Relaxed structures: YGaO3/Ca0.5Pb0.5TiO3 on LaGaO3(001)

Each layer is strained to the substrate's lattice, and an alloy is one ordered cell. In a superlattice, the layers' middles were held while the interfaces relaxed.

Bulk YGaO3, strained in its (001) plane, started from a⁻a⁻c⁺ tilts (YGaO3), relaxed in r2SCAN:
{"group": "Pnma", "cell": {"a": 5.509, "b": 7.411, "c": 5.509}, "sites": [["Ga", "4a", 0, 0, 0], ["O", "4c", 0.0366, 0.25, 0.1064], ["O", "8d", 0.1975, 0.0534, 0.6975], ["Y", "4c", 0.0605, 0.75, 0.4887]]}

Bulk YGaO3, strained in its (001) plane, started from a⁻a⁻c⁻ tilts (YGaO3), relaxed in r2SCAN:
{"group": "C2/c", "cell": {"a": 9.168, "b": 5.509, "c": 5.509, "beta": 125.89}, "sites": [["Ga", "4c", 0.25, 0.25, 0], ["O", "4e", 0, 0.1668, 0.75], ["O", "8f", 0.2134, 0.4416, 0.6555], ["Y", "4e", 0, 0.2388, 0.25]]}

Bulk Ca0.5Pb0.5TiO3, strained in its (001) plane, started from a⁻a⁻c⁺ tilts (Ca0.5Pb0.5TiO3), relaxed in r2SCAN:
{"group": "P2_1/m", "cell": {"a": 5.509, "b": 7.735, "c": 5.509, "beta": 90.0}, "sites": [["Ca", "2e", 0.4999, 0.75, 0.9784], ["O", "2e", 0.061, 0.75, 0.9875], ["O", "2e", 0.4545, 0.75, 0.5288], ["O", "4f", 0.2332, 0.0195, 0.2668], ["O", "4f", 0.2777, 0.0363, 0.7778], ["Pb", "2e", 0.0076, 0.25, 0.5115], ["Ti", "2a", 0, 0, 0], ["Ti", "2d", 0.5, 0, 0.5]]}

Bulk Ca0.5Pb0.5TiO3, strained in its (001) plane, started from a⁻a⁻c⁻ tilts (Ca0.5Pb0.5TiO3), relaxed in r2SCAN:
{"group": "Pmma", "cell": {"a": 7.721, "b": 5.509, "c": 5.509}, "sites": [["Ca", "2e", 0.25, 0, 0.5043], ["O", "2e", 0.25, 0, 0.068], ["O", "2f", 0.25, 0.5, 0.449], ["O", "8l", 0.0325, 0.244, 0.7444], ["Pb", "2f", 0.25, 0.5, 0.9898], ["Ti", "2a", 0, 0, 0], ["Ti", "2d", 0, 0.5, 0.5]]}

A superlattice of the two layers (5 Ca, 13 Ga, 72 O, 6 Pb, 11 Ti and 13 Y atoms), relaxed in r2SCAN:
120
Lattice="5.509 0 0 0 5.509 0 0 0 45.3583" pbc="T T T"
Ga 2.758 2.809 0.011
Ti 5.414 0.051 0.055
O 4.396 3.891 0.193
O 3.829 1.048 0.299
Pb 5.503 2.697 1.941
O 2.469 2.917 1.935
O 0.37 5.484 1.923
Ca 2.756 5.322 2.022
O 3.96 1.236 3.605
O 4.214 4.07 3.703
Ti 2.786 2.673 3.835
Ti 0.045 5.454 3.896
O 1.28 1.481 4.047
O 1.513 4.312 4.147
Ca 2.773 0.089 5.819
O 5.169 0.087 5.805
O 3.003 2.616 5.806
Pb 0.048 2.781 5.809
O 1.53 4.285 7.455
O 1.284 1.47 7.584
Ti 0 0 7.735
Ti 2.755 2.755 7.735
O 4.225 4.039 7.886
O 3.979 1.224 8.016
Pb 5.467 2.691 9.669
O 2.504 2.913 9.669
O 0.336 5.44 9.669
Ca 2.754 5.39 9.669
O 3.979 1.224 11.322
O 4.225 4.039 11.452
Ti 0 0 11.603
Ti 2.755 2.755 11.603
O 1.284 1.47 11.754
O 1.53 4.285 11.884
Ca 2.755 0.119 13.537
O 5.173 0.069 13.537
O 3.005 2.596 13.537
Pb 0.042 2.818 13.537
O 1.541 4.243 15.184
O 1.328 1.413 15.312
Ti 5.472 0.072 15.476
Ti 2.729 2.821 15.458
O 4.237 4.019 15.616
O 4.01 1.207 15.744
Pb 5.464 2.807 17.375
O 2.498 2.877 17.399
O 0.352 5.392 17.401
Ca 2.701 5.498 17.372
O 3.961 1.173 19.039
O 4.268 4 19.101
Ti 5.443 0.107 19.331
Ti 2.757 2.893 19.34
O 1.301 1.442 19.553
O 1.64 4.353 19.658
O 5.011 0.003 21.226
O 3.098 2.566 21.209
Y 2.707 0.307 21.27
Pb 0.045 2.903 21.319
O 1.229 1.541 22.828
O 1.748 4.447 22.782
Ga 0.044 5.465 23.143
Ga 2.761 2.75 23.154
O 3.92 1.13 23.499
O 4.412 3.878 23.543
O 0.582 0.176 25.011
Y 5.454 2.404 25.006
O 2.177 2.965 24.998
Y 2.821 5.198 24.961
O 3.846 1.091 26.433
O 4.429 3.833 26.451
Ga 2.759 2.766 26.842
Ga 0.001 5.498 26.844
O 1.087 1.669 27.229
O 1.669 4.419 27.246
Y 2.691 0.336 28.685
O 3.343 2.55 28.689
Y 0.063 3.087 28.687
O 4.92 5.308 28.689
O 1.088 1.667 30.14
O 1.666 4.421 30.14
Ga 0 0 30.536
Ga 2.755 2.755 30.536
O 3.843 1.088 30.932
O 4.421 3.842 30.932
O 0.586 0.202 32.389
Y 5.447 2.421 32.389
O 2.168 2.956 32.389
Y 2.817 5.176 32.389
O 3.843 1.088 33.846
O 4.421 3.842 33.846
Ga 0 0 34.242
Ga 2.755 2.755 34.242
O 1.088 1.667 34.637
O 1.666 4.421 34.637
Y 2.692 0.333 36.094
O 3.341 2.553 36.094
Y 0.062 3.088 36.094
O 4.923 5.307 36.094
O 1.085 1.668 37.551
O 1.664 4.421 37.551
Ga 5.507 0.001 37.943
Ga 2.751 2.754 37.946
O 3.84 1.087 38.341
O 4.416 3.844 38.347
O 0.587 0.201 39.793
Y 5.441 2.421 39.798
O 2.165 2.956 39.8
Y 2.815 5.173 39.799
O 3.842 1.087 41.244
O 4.425 3.835 41.271
Ga 0 0.004 41.634
Ga 2.744 2.742 41.652
O 1.086 1.661 42.049
O 1.661 4.418 42.05
Y 2.672 0.316 43.531
O 3.31 2.544 43.501
Y 0.048 3.093 43.495
O 4.947 5.352 43.481
O 1.114 1.571 44.97
O 1.567 4.348 44.959
